La2NiP2Se (P-6m2)

This crystal was built from La2CuP2Se (P-6m2; itself a randomly generated crystal) by replacing Cu by Ni.

Method
Structure relaxed by PBEsol in the program VASP. Relaxed separately: the machine-learned potential MACE-MPA-0.

Computing times, on virtual CPUs of a shared Intel Xeon server
Method | k-points | One run
PBEsol (VASP) | 11×11×4 | 3.9 min on 4 CPUs
MACE-MPA-0 | n/a | under 1 s on 1 CPU
One run is the wall time to compute the 6-atom cell from scratch, at fixed geometry with those k-points, plus any analysis of its bands, orbitals and charges, which differs between methods.

A machine-learned potential finds that this structure, once disturbed, distorts and gains at least 390 meV per atom. The formation energy's elemental references include orthorhombic P. The spins were started parallel, and another order may lie lower.

Structure
data_La2NiP2Se
_symmetry_space_group_name_H-M 'P-6m2'
_symmetry_Int_Tables_number 187
_cell_length_a 4.425
_cell_length_b 4.425
_cell_length_c 10.443
_cell_angle_alpha 90
_cell_angle_beta 90
_cell_angle_gamma 120
loop_
_atom_site_label
_atom_site_fract_x
_atom_site_fract_y
_atom_site_fract_z
P1 0.6667 0.3333 0.2995
Ni1 0.6667 0.3333 0.5
Se1 0 0 0
La1 0.3333 0.6667 0.189

La has 3 P at 2.80 and 3 Se at 3.23 Å.

Properties
Property | Method and value
Formation energy (eV/atom) | PBEsol gives −0.711, MACE-MPA-0 gives −0.821
Spin moment per atom (μB) | PBEsol gives 0.33
Volume per atom (Å³) | PBEsol gives 29.52, MACE-MPA-0 gives 30.99

It has no band gap in PBEsol. PBEsol in the program GPAW has no result, as it didn't converge within the allowed steps. LDA in the program GPAW has no result, as it didn't converge within the allowed steps.

Stability
At 0 K, MACE-MPA-0 finds it unstable, with imaginary vibration at the zone centre (down to 87i cm⁻¹).